Relaxed structures: C2/m Zn2V2O7(110) on P63/mmc BN(0001)

2 cells of Zn2V2O7(110) on 10 of BN(0001), with [001] along [11-20]; the film is strained by +3.7% and +0.0% in the plane and −2.6% along its normal. The learned potential PET-MAD placed the film on the substrate, for up to three pairs of terminations. DFT then relaxed up to 6 Å on each side of the interface, with the rest of the substrate held and the rest of the film rigid, and the same atoms of each slab alone.

The strained slab of C2/m Zn2V2O7(110) alone (56 O, 16 V and 16 Zn atoms), relaxed in r2SCAN+rVV10:
88
Lattice="-5.0046 0 0 -1.2511 -10.8352 0 0 0 33.6" pbc="T T F"
O -3.832 -7.928 7.203
O -3.975 -2.099 7.559
O -2.32 -4.393 7.712
O -2.299 -10.059 7.822
Zn -0.326 -0.906 8.214
V -3.17 -8.729 8.408
V -2.927 -3.009 8.502
Zn -1.76 -5.897 8.61
O -1.661 -2.056 9.187
O -2.229 -7.536 9.387
O -4.448 -9.303 9.546
O -5.153 -5.792 9.673
O -3.726 -3.584 9.929
O -4.665 -0.679 10.043
V -5.083 -10.291 10.809
V -4.503 -4.853 10.884
Zn -1.254 -1.905 11.214
Zn -1.899 -7.448 11.321
O -1.098 -9.25 11.717
O -3.129 -5.629 11.669
O -0.595 -3.815 11.68
O -2.493 -0.188 11.666
O -5.578 -6.34 12.357
O -5.046 -0.945 12.54
O -3.3 -8.16 12.627
O -2.711 -2.734 12.567
Zn -2.6 -10.08 12.962
Zn -1.975 -4.662 12.962
V -4.311 -7.003 13.373
V -3.686 -1.585 13.373
O -3.486 -5.907 14.356
O -2.861 -0.489 14.356
O -5.188 -7.943 14.565
O -4.562 -2.525 14.565
O -1.885 -9.973 14.782
O -1.259 -4.556 14.782
V -1.054 -8.877 15.763
V -0.429 -3.46 15.763
Zn -2.764 -5.799 16.175
Zn -2.139 -0.382 16.175
O -1.988 -7.656 16.52
O -1.362 -2.238 16.52
O -4.705 -9.549 16.678
O -4.079 -4.131 16.678
O -2.123 -10.161 17.359
O -1.497 -4.743 17.359
O -4.211 -6.636 17.512
O -3.586 -1.218 17.512
Zn -3.434 -8.49 17.86
Zn -2.808 -3.073 17.86
V -5.77 -10.831 18.271
V -5.145 -5.413 18.271
O -4.945 -9.734 19.254
O -4.32 -4.317 19.254
O -1.017 -6.353 19.462
O -0.391 -0.935 19.462
O -2.718 -8.384 19.68
O -2.092 -2.966 19.68
V -1.888 -7.288 20.661
V -1.262 -1.87 20.661
Zn -4.223 -9.627 21.073
Zn -3.598 -4.21 21.073
O -2.822 -6.066 21.418
O -2.196 -0.648 21.418
O -5.583 -7.918 21.622
O -4.957 -2.5 21.622
O -5.636 -10.474 22.31
O -3.061 -8.575 22.29
O -5.01 -5.056 22.31
O -2.435 -3.157 22.29
Zn -4.238 -6.875 22.778
Zn -3.612 -1.457 22.778
V -1.748 -9.439 23.108
V -1.122 -4.021 23.108
O -2.591 -10.623 24.071
O -1.965 -5.205 24.071
O -1.064 -8.446 24.218
O -0.439 -3.029 24.218
O -3.999 -6.775 24.822
O -3.374 -1.357 24.822
V -2.791 -5.714 25.527
V -2.166 -0.297 25.527
Zn -5.126 -8.037 25.829
Zn -4.5 -2.619 25.829
O -4.122 -9.732 26.221
O -3.497 -4.315 26.221
O -1.665 -6.623 26.387
O -1.04 -1.205 26.387
